Relaxed point defects in RbGaZn3S5 (C2)

Each is one defect in a periodic cell, named by the atoms that it adds and removes. Nearby atoms may have rearranged, and its site needn't be the most stable one. Unless it was free, the lattice is the bulk crystal's, which may come from another functional.

P in place of one S atom (Ga16PRb16S79Zn48, charge -1), relaxed in r2SCAN:
160
Lattice="0 -10.6862 0 -10.6863 0 0.0005 2.6705 0 -31.3931" pbc="T T T"
Zn -1.339 -10.026 -30.055
Zn -4.02 -7.347 -30.061
Zn -6.682 -4.683 -30.055
Zn 1.324 -2.004 -30.061
Zn -6.684 -10.019 -30.012
Zn 1.337 -7.361 -30.012
Zn -1.341 -4.676 -30.012
Zn -4.007 -2.019 -30.011
S -8.015 -8.687 -28.65
S -2.678 -8.685 -28.716
S -5.345 -6.012 -28.702
S -0.002 -6.017 -28.664
S -8.022 -3.342 -28.715
S -2.671 -3.344 -28.65
S -5.346 -0.675 -28.664
S -0.001 -0.669 -28.702
Zn -3.992 -10.002 -27.325
Zn 1.311 -10.038 -27.31
Zn -1.361 -7.37 -27.325
Zn -6.661 -7.325 -27.313
Zn -4.031 -4.696 -27.31
Zn 1.35 -4.659 -27.324
Zn -6.705 -2.027 -27.325
Zn -1.317 -1.982 -27.314
S -5.37 -8.711 -25.955
S 0.017 -8.658 -25.954
S -8.045 -6.036 -25.955
S -2.649 -5.991 -25.953
S -0.028 -3.368 -25.955
S -5.326 -3.315 -25.956
S -2.701 -0.693 -25.956
S -7.994 -0.648 -25.954
Ga -1.341 -10.02 -24.739
Ga -4.01 -7.351 -24.738
Ga -6.683 -4.677 -24.739
Ga 1.333 -2.009 -24.738
Rb -2.678 -3.337 -23.754
Rb -5.345 -0.672 -23.752
Rb -8.02 -8.681 -23.746
Rb -0.003 -6.014 -23.745
S -2.676 -8.687 -23.4
S -5.348 -6.013 -23.407
S -8.017 -3.344 -23.4
S -0.005 -0.67 -23.408
S -6.672 -10.017 -20.993
S 1.332 -7.335 -20.979
S -1.34 -4.667 -20.996
S -4.007 -1.999 -20.99
Rb -4 -7.344 -20.569
Rb 1.338 -2.001 -20.57
Rb -1.331 -10.01 -20.544
Rb -6.683 -4.675 -20.544
Ga -8.015 -8.681 -19.62
Ga -0.006 -5.998 -19.61
Ga -2.668 -3.337 -19.633
Ga -5.343 -0.659 -19.631
S 1.312 -10.065 -18.457
S -1.388 -7.372 -18.458
S -6.627 -7.323 -18.457
S 1.369 -4.618 -18.457
S -3.995 -9.978 -18.43
S -4.021 -4.699 -18.433
S -6.707 -2.011 -18.429
S -1.31 -1.984 -18.426
Zn -5.312 -3.307 -17.072
Zn -2.701 -0.684 -17.07
Zn -5.38 -8.694 -17.023
Zn 0.061 -8.624 -17.029
Zn -8.059 -6.057 -17.027
Zn -2.632 -5.993 -17.036
Zn -0.013 -3.377 -17.032
Zn -7.997 -0.625 -17.027
S -1.357 -10.031 -15.755
S -4.007 -7.338 -15.699
P 1.334 -7.333 -15.697
S -6.653 -4.647 -15.748
S -4.009 -1.996 -15.69
S 1.333 -2 -15.698
S -6.666 -10.028 -15.634
S -1.358 -4.652 -15.641
Zn -2.643 -8.692 -14.368
Zn -8.077 -8.62 -14.362
Zn 0.043 -6.06 -14.362
Zn -5.378 -5.993 -14.359
Zn -8.004 -3.372 -14.363
Zn -0.017 -0.624 -14.366
Zn -2.699 -3.312 -14.322
Zn -5.324 -0.683 -14.321
S -4.029 -9.977 -12.96
S -3.989 -4.705 -12.959
S -6.712 -1.982 -12.961
S -1.301 -2.017 -12.965
S -9.321 -10.073 -12.933
S -6.622 -7.376 -12.935
S -1.398 -7.316 -12.935
S -9.385 -4.614 -12.935
Ga -0.003 -8.683 -11.786
Ga -8.01 -6.002 -11.79
Ga -5.345 -3.338 -11.765
Ga -2.668 -0.658 -11.771
Rb -6.69 -10.008 -10.839
Rb -4.012 -7.342 -10.813
Rb -1.332 -4.679 -10.84
Rb -9.355 -2 -10.814
S -1.339 -10.018 -10.407
S -9.347 -7.343 -10.424
S -6.676 -4.671 -10.406
S -4.007 -1.995 -10.413
S -5.341 -8.687 -7.988
S -2.669 -6.013 -7.986
S 0.001 -3.344 -7.988
S -8.011 -0.671 -7.985
Rb 0.005 -8.682 -7.657
Rb -8.012 -6.016 -7.659
Rb -2.67 -0.674 -7.651
Rb -5.337 -3.338 -7.649
Ga -6.677 -10.021 -6.652
Ga -4.004 -7.351 -6.652
Ga -1.334 -4.678 -6.652
Ga -9.348 -2.008 -6.652
S -8.037 -8.653 -5.444
S -2.642 -8.717 -5.444
S -5.371 -5.989 -5.444
S 0.036 -6.039 -5.445
S -7.985 -3.374 -5.444
S -2.693 -3.31 -5.442
S -5.309 -0.695 -5.443
S -0.027 -0.645 -5.444
Zn -9.33 -10.034 -4.088
Zn -4.021 -10.005 -4.069
Zn -6.657 -7.368 -4.069
Zn -1.35 -7.328 -4.089
Zn -9.364 -4.662 -4.07
Zn -3.988 -4.693 -4.087
Zn -6.694 -1.985 -4.088
Zn -1.313 -2.025 -4.069
S -5.338 -8.686 -2.684
S -0.001 -8.687 -2.746
S -8.014 -6.017 -2.729
S -2.669 -6.012 -2.703
S -5.344 -3.344 -2.746
S 0.005 -3.343 -2.684
S -8.012 -0.669 -2.703
S -2.67 -0.675 -2.729
Zn -1.331 -10.018 -1.381
Zn -9.353 -7.363 -1.381
Zn -6.674 -4.675 -1.381
Zn -4.01 -2.019 -1.382
Zn -6.678 -10.028 -1.342
Zn -3.993 -7.346 -1.339
Zn -1.335 -4.685 -1.341
Zn -9.336 -2.003 -1.338
S -8.029 -8.692 -0.004
S -2.657 -8.69 -0.001
S -5.342 -6.003 -0.003
S 0 -6.035 -0.002
S -8 -3.348 -0.001
S -2.686 -3.349 -0.004
S -10.685 -0.66 -0.004
S -5.344 -0.692 -0.002
